Relaxed point defects in Ga3SiCN3 (Pm)

Each is one defect in a periodic cell, named by the atoms that it adds and removes. Nearby atoms may have rearranged, and its site needn't be the most stable one. Unless it was free, the lattice is the bulk crystal's, which may come from another functional.

One N vacancy (C8Ga24N23Si8, charge +1), loosely relaxed in r2SCAN:
63
Lattice="-5.1097 6.2904 -5.4563 -5.1097 -6.2904 -5.4563 -5.1727 6.2904 5.4565" pbc="T T T"
N -8.465 -1.556 -8.194
Si -10.248 1.565 -8.172
N -8.465 1.556 -8.194
C -10.835 3.138 -7.367
Ga -7.687 0 -7.257
Ga -7.689 3.141 -7.28
Ga -10.258 3.144 -5.456
Ga -10.224 6.291 -5.452
Ga -5.212 6.291 -5.45
N -8.299 0 -5.417
N -8.297 3.136 -5.425
N -8.276 6.291 -5.423
Ga -7.678 -1.567 -4.506
Ga -7.678 1.568 -4.506
Ga -7.696 4.71 -4.5
Ga -12.834 4.773 -4.517
N -5.701 -4.718 -4.412
N -5.707 -1.573 -4.407
N -10.854 1.574 -4.405
N -5.707 1.573 -4.408
N -10.859 4.733 -4.416
N -5.701 4.719 -4.412
N -8.493 -1.568 -2.709
Si -5.138 -1.583 -2.722
N -3.355 -1.572 -2.72
Si -10.279 1.584 -2.725
N -8.493 1.568 -2.709
Si -5.137 1.584 -2.722
N -3.355 1.572 -2.721
Si -10.288 4.724 -2.717
N -8.503 4.715 -2.724
Si -5.138 4.726 -2.715
Si -10.288 7.858 -2.718
N -8.503 7.865 -2.723
Ga -7.712 0 -1.851
C -5.726 0 -1.893
C -10.872 3.147 -1.911
C -5.726 3.152 -1.911
C -10.872 6.291 -1.901
C -5.734 6.29 -1.907
C -10.872 9.434 -1.911
Ga -2.584 0 -1.816
Ga -2.58 3.15 -1.824
Ga -7.717 3.153 -1.82
Ga -7.726 6.29 -1.818
Ga -7.717 9.429 -1.82
N -8.323 3.107 0.029
Ga -5.149 3.147 0.001
Ga -10.283 3.152 -0.005
N -3.187 3.155 0.032
Ga -10.276 6.29 0.003
N -8.319 6.291 0.036
Ga -5.146 6.29 0.003
Ga -10.284 9.429 -0.005
N -8.323 9.474 0.029
Ga -7.726 1.516 0.938
N -5.75 1.558 1.04
Ga -2.587 1.581 0.956
Ga -7.716 4.704 0.959
Ga -7.716 7.877 0.959
N -5.745 4.717 1.051
Si -5.169 4.706 2.731
C -5.739 6.29 3.546

One N vacancy (C8Ga24N23Si8, charge -1), loosely relaxed in r2SCAN:
63
Lattice="-5.1097 6.2904 -5.4563 -5.1097 -6.2904 -5.4563 -5.1727 6.2904 5.4565" pbc="T T T"
Si -10.247 1.565 -8.184
N -8.485 -1.587 -8.119
N -8.484 1.589 -8.116
C -10.859 3.139 -7.378
Ga -7.692 0 -7.261
Ga -7.693 3.151 -7.271
Ga -12.84 3.184 -7.25
Ga -10.239 3.155 -5.473
N -8.3 0 -5.414
N -8.275 3.158 -5.423
Ga -10.24 6.291 -5.44
N -8.284 6.291 -5.433
Ga -7.681 -1.575 -4.511
N -10.873 1.592 -4.452
Ga -7.683 1.575 -4.51
Ga -7.665 4.731 -4.498
N -5.678 -4.759 -4.433
N -5.706 -1.581 -4.419
N -5.707 1.581 -4.419
N -10.757 4.692 -4.404
N -5.682 4.759 -4.432
Ga -12.754 5.003 -4.42
N -8.536 -1.597 -2.773
Si -10.313 1.582 -2.77
N -8.536 1.595 -2.77
Si -5.182 -1.574 -2.713
N -3.399 -1.58 -2.725
Si -5.183 1.574 -2.714
N -3.4 1.579 -2.726
Si -10.251 4.71 -2.718
N -8.47 4.711 -2.692
Si -5.139 4.725 -2.728
Si -10.25 7.872 -2.718
N -8.469 7.868 -2.693
C -5.825 0 -1.876
C -10.869 3.141 -1.91
C -5.748 3.15 -1.921
C -10.859 6.29 -1.912
C -5.733 6.29 -1.91
C -10.869 9.439 -1.908
Ga -2.619 0 -1.844
Ga -7.73 3.106 -1.792
Ga -2.583 3.14 -1.817
Ga -7.711 6.29 -1.796
Ga -7.938 -0.002 -1.729
Ga -10.183 -0.003 -0.166
Ga -10.255 3.101 0.003
Ga -5.126 3.138 -0.017
N -3.162 3.134 0.032
Ga -10.28 6.29 0
Ga -5.155 6.291 -0.006
Ga -10.255 9.48 0.004
N -8.292 2.994 0.077
N -8.321 6.291 0.053
N -8.293 9.586 0.076
Ga -7.641 1.293 1.041
Ga -2.553 1.56 0.957
Ga -7.738 4.656 0.955
N -5.764 4.699 1.004
Ga -7.738 7.925 0.954
N -5.646 1.602 1.053
Si -5.203 4.708 2.686
C -5.846 6.29 3.431

One N vacancy (C8Ga24N23Si8, charge -3), loosely relaxed in r2SCAN:
63
Lattice="-5.1097 6.2904 -5.4563 -5.1097 -6.2904 -5.4563 -5.1727 6.2904 5.4565" pbc="T T T"
N -8.479 -1.566 -8.227
Si -10.296 1.615 -8.15
N -8.542 1.635 -8.053
Ga -7.684 -3.114 -7.339
Ga -7.703 0.006 -7.348
C -10.87 3.186 -7.33
Ga -7.694 3.149 -7.242
Ga -10.241 -0.003 -5.466
N -8.281 -0.002 -5.45
Ga -5.1 -3.184 -5.438
N -8.262 3.145 -5.378
Ga -10.223 3.157 -5.443
N -8.302 6.3 -5.421
Ga -12.745 5.056 -4.727
Ga -7.678 -1.587 -4.551
Ga -7.682 1.544 -4.467
Ga -7.672 4.745 -4.486
N -5.702 -1.564 -4.419
N -10.837 1.572 -4.425
N -5.708 1.585 -4.425
N -10.717 4.684 -4.395
N -5.712 4.758 -4.427
N -5.821 -4.636 -4.345
N -8.543 -1.668 -2.853
Si -5.129 4.736 -2.753
Si -5.152 -1.551 -2.714
N -3.369 -1.582 -2.71
Si -10.276 1.544 -2.723
N -8.497 1.506 -2.69
Si -5.141 1.575 -2.734
N -3.358 1.584 -2.729
Si -10.249 4.702 -2.723
N -8.465 4.698 -2.677
Si -10.276 7.873 -2.736
N -8.497 7.852 -2.682
C -5.715 0.023 -1.935
C -10.855 3.132 -1.908
C -5.736 3.152 -1.937
C -10.865 6.287 -1.919
C -5.742 6.299 -1.906
C -10.881 9.438 -1.906
Ga -2.593 0.007 -1.814
Ga -7.723 3.079 -1.779
Ga -7.72 6.282 -1.794
Ga -7.751 9.467 -1.776
Ga -7.78 -0.225 -1.628
Ga -5.175 0.016 0.012
Ga -10.096 0.112 -0.03
Ga -5.143 3.145 -0.024
N -3.18 3.153 -0.038
Ga -10.28 6.3 -0.008
Ga -10.267 9.483 0.007
N -8.311 3.066 0.075
N -8.322 6.275 0.057
N -8.33 9.456 0.074
Ga -7.865 1.259 0.997
N -5.654 1.623 1.042
Ga -2.624 1.599 0.959
Ga -7.728 4.666 0.965
N -5.765 4.718 1.011
Ga -7.713 7.885 0.958
Si -5.19 4.707 2.698
C -5.809 6.276 3.493

One N vacancy (C8Ga24N23Si8, charge -2, atomic moments summing to 0.6 μB), loosely relaxed in r2SCAN:
63
Lattice="-5.1097 6.2904 -5.4563 -5.1097 -6.2904 -5.4563 -5.1727 6.2904 5.4565" pbc="T T T"
N -8.454 -1.54 -8.278
Si -10.288 1.613 -8.147
N -8.521 1.62 -8.089
Ga -7.686 -3.107 -7.346
Ga -7.701 0.008 -7.325
C -10.858 3.179 -7.328
Ga -7.694 3.144 -7.245
Ga -10.242 -0.005 -5.459
Ga -5.113 -3.151 -5.443
N -8.285 -0.004 -5.442
N -8.268 3.136 -5.375
Ga -10.228 3.153 -5.434
N -8.297 6.299 -5.418
Ga -12.774 4.926 -4.791
Ga -7.682 -1.586 -4.541
Ga -7.682 1.539 -4.456
Ga -7.669 4.74 -4.49
N -5.707 -1.557 -4.409
N -10.83 1.565 -4.402
N -5.709 1.584 -4.417
N -10.768 4.702 -4.402
N -5.703 4.759 -4.43
N -5.817 -4.626 -4.346
N -8.523 -1.656 -2.821
Si -5.119 4.742 -2.757
Si -5.138 -1.554 -2.712
N -3.355 -1.575 -2.705
Si -10.261 1.546 -2.701
N -8.476 1.49 -2.654
Si -5.13 1.579 -2.733
N -3.345 1.58 -2.727
Si -10.264 4.708 -2.725
N -8.478 4.699 -2.697
N -8.516 7.845 -2.71
Si -10.299 7.862 -2.738
C -5.694 0.022 -1.929
C -10.858 3.138 -1.909
C -5.722 3.161 -1.936
C -10.872 6.284 -1.912
C -5.737 6.299 -1.907
C -10.882 9.433 -1.907
Ga -2.574 0.009 -1.799
Ga -7.715 3.102 -1.789
Ga -7.724 6.28 -1.807
Ga -7.746 9.433 -1.798
Ga -7.711 -0.224 -1.652
Ga -5.155 0.011 0.006
Ga -10.137 0.128 0.038
Ga -5.165 3.142 -0.013
N -3.198 3.159 -0.037
Ga -10.278 6.303 -0.003
N -8.32 6.278 0.047
N -8.338 9.407 0.048
Ga -10.276 9.465 0.003
N -8.326 3.123 0.054
Ga -7.92 1.364 0.939
Ga -2.623 1.602 0.95
N -5.736 1.59 1.037
Ga -7.722 4.688 0.969
N -5.759 4.722 1.036
Ga -7.704 7.867 0.962
Si -5.176 4.706 2.723
C -5.765 6.279 3.548

One N vacancy (C8Ga24N23Si8, atomic moments summing to 0.7 μB), loosely relaxed in r2SCAN:
63
Lattice="-5.1097 6.2904 -5.4563 -5.1097 -6.2904 -5.4563 -5.1727 6.2904 5.4565" pbc="T T T"
N -8.474 -1.563 -8.155
Si -10.247 1.569 -8.178
N -8.474 1.576 -8.153
C -10.847 3.144 -7.374
Ga -7.689 0.006 -7.255
Ga -7.691 3.15 -7.276
Ga -10.249 3.156 -5.465
N -8.299 0.005 -5.413
N -8.286 3.153 -5.424
Ga -10.227 6.296 -5.449
N -8.278 6.297 -5.43
Ga -7.679 -1.568 -4.508
Ga -7.68 1.578 -4.508
Ga -7.677 4.728 -4.5
Ga -12.797 4.908 -4.472
N -5.687 -4.737 -4.423
N -5.705 -1.573 -4.415
N -10.864 1.59 -4.429
N -5.706 1.584 -4.416
N -10.807 4.72 -4.412
N -5.69 4.749 -4.423
N -8.514 -1.578 -2.741
Si -5.16 -1.574 -2.719
N -3.377 -1.572 -2.725
Si -10.297 1.589 -2.748
N -8.516 1.588 -2.74
Si -5.161 1.586 -2.72
N -3.378 1.58 -2.724
Si -10.269 4.723 -2.719
N -8.486 4.719 -2.708
Si -5.138 4.732 -2.722
Si -10.268 7.87 -2.719
N -8.484 7.873 -2.708
C -5.778 0.006 -1.886
C -10.87 3.151 -1.91
C -5.738 3.157 -1.918
C -10.865 6.296 -1.908
C -5.734 6.295 -1.908
C -10.87 9.441 -1.909
Ga -7.822 0.004 -1.793
Ga -2.6 0.004 -1.832
Ga -7.725 3.135 -1.804
Ga -2.582 3.151 -1.822
Ga -7.718 6.296 -1.808
Ga -7.724 9.457 -1.803
Ga -10.265 0.004 -0.08
Ga -10.266 3.128 0
Ga -5.138 3.147 -0.009
N -3.175 3.149 0.031
Ga -10.277 6.296 0.001
N -8.319 6.296 0.044
Ga -5.15 6.296 -0.001
Ga -10.267 9.464 0.001
N -8.305 3.046 0.056
N -8.305 9.547 0.057
Ga -7.684 1.401 0.988
N -5.694 1.584 1.045
Ga -2.565 1.575 0.956
Ga -7.726 4.682 0.955
N -5.753 4.713 1.028
Ga -7.727 7.909 0.955
Si -5.185 4.712 2.708
C -5.793 6.296 3.486

One N vacancy (C8Ga24N23Si8, charge +2, atomic moments summing to 0.5 μB), loosely relaxed in r2SCAN:
63
Lattice="-5.1097 6.2904 -5.4563 -5.1097 -6.2904 -5.4563 -5.1727 6.2904 5.4565" pbc="T T T"
N -8.467 -1.55 -8.189
Si -10.254 1.568 -8.173
N -8.467 1.561 -8.189
C -10.833 3.142 -7.368
Ga -7.679 0.006 -7.254
Ga -7.687 3.161 -7.266
Ga -5.116 -3.135 -5.462
Ga -10.251 0.006 -5.456
Ga -10.249 3.135 -5.465
Ga -5.117 3.145 -5.462
N -8.296 0.007 -5.421
N -8.297 3.145 -5.426
Ga -10.231 6.296 -5.449
N -8.278 6.296 -5.422
Ga -7.672 -1.566 -4.525
Ga -7.671 1.579 -4.524
Ga -7.715 4.71 -4.491
N -5.713 -4.707 -4.41
N -5.705 -1.569 -4.41
N -10.854 1.578 -4.408
N -5.704 1.58 -4.409
Ga -12.769 4.623 -4.431
N -10.84 4.729 -4.411
N -5.714 4.719 -4.411
N -8.492 -1.572 -2.723
Si -5.137 -1.587 -2.727
N -3.355 -1.564 -2.723
Si -10.277 1.595 -2.731
N -8.491 1.584 -2.722
Si -5.135 1.598 -2.727
N -3.353 1.575 -2.721
Si -10.275 4.729 -2.702
N -8.498 4.72 -2.717
Si -5.145 4.734 -2.718
Si -10.275 7.863 -2.703
N -8.497 7.871 -2.717
Ga -7.684 0.005 -1.98
C -5.723 0.006 -1.893
C -10.871 3.152 -1.91
C -5.722 3.16 -1.913
C -10.869 6.296 -1.901
C -5.73 6.296 -1.909
C -10.872 9.44 -1.911
Ga -2.597 0.004 -1.821
Ga -2.576 3.14 -1.809
Ga -7.709 3.16 -1.824
Ga -7.72 6.295 -1.818
Ga -7.711 9.433 -1.824
Ga -0.255 0.005 0.005
N -8.327 3.131 0.022
Ga -5.139 3.167 -0.009
N -3.187 3.157 0.03
Ga -10.278 6.296 0.004
N -8.324 6.297 0.027
N -8.328 9.461 0.023
N -5.731 1.573 1.044
Ga -2.604 1.592 0.965
Ga -7.661 1.679 1.025
Ga -7.713 4.734 0.957
N -5.745 4.724 1.047
Ga -7.713 7.858 0.958
Si -5.168 4.706 2.725
C -5.735 6.295 3.536

One N vacancy (C8Ga24N23Si8, charge +3), loosely relaxed in r2SCAN:
63
Lattice="-5.1097 6.2904 -5.4563 -5.1097 -6.2904 -5.4563 -5.1727 6.2904 5.4565" pbc="T T T"
N -8.467 -1.579 -8.185
Si -10.67 1.57 -8.183
C -10.823 3.15 -7.356
Ga -7.585 -0.274 -7.117
Ga -7.585 3.415 -7.116
Ga -5.127 -3.14 -5.464
Ga -10.224 6.251 -5.483
Ga -10.258 0.011 -5.436
N -8.302 -0.002 -5.407
Ga -5.096 0.005 -5.433
Ga -10.258 3.131 -5.437
N -8.303 3.144 -5.406
Ga -5.096 3.136 -5.433
N -13.446 6.288 -5.405
N -8.285 6.274 -5.44
Ga -7.674 -1.595 -4.476
Ga -7.666 1.571 -4.493
Ga -12.81 4.711 -4.502
Ga -7.673 4.737 -4.477
N -5.744 -4.719 -4.427
N -5.708 -1.576 -4.416
N -10.853 1.571 -4.413
N -5.708 1.571 -4.415
N -10.849 4.712 -4.421
N -5.707 4.718 -4.416
N -8.498 -1.582 -2.717
Si -5.142 -1.561 -2.738
N -3.358 -1.571 -2.728
Si -10.275 1.571 -2.726
N -8.494 1.571 -2.728
Si -5.144 1.572 -2.724
N -3.362 1.571 -2.733
Si -10.276 4.694 -2.745
N -8.496 4.722 -2.717
Si -5.141 4.702 -2.739
Si -10.296 7.86 -2.736
N -8.507 7.861 -2.726
C -5.733 -0.006 -1.915
C -10.865 3.142 -1.913
C -5.734 3.148 -1.915
C -10.858 6.288 -1.917
C -5.714 6.28 -1.9
C -10.858 9.433 -1.917
Ga -7.723 -0.006 -1.847
Ga -2.568 0.04 -1.825
Ga -7.724 3.148 -1.845
Ga -2.569 3.102 -1.824
Ga -7.773 6.28 -1.804
Ga -7.773 9.441 -1.803
Ga -0.015 -0.008 -0.007
Ga -5.116 3.182 -0.027
N -3.178 3.158 0.018
N -8.317 6.285 0.031
N -8.317 9.437 0.032
N -8.339 3.144 0.052
Ga -7.549 1.572 0.635
Ga -2.654 1.571 0.914
N -5.695 1.571 1.018
Ga -7.701 4.721 0.954
N -5.74 4.721 1.036
Ga -7.711 7.861 0.955
Si -5.168 4.738 2.713
C -5.754 6.291 3.545
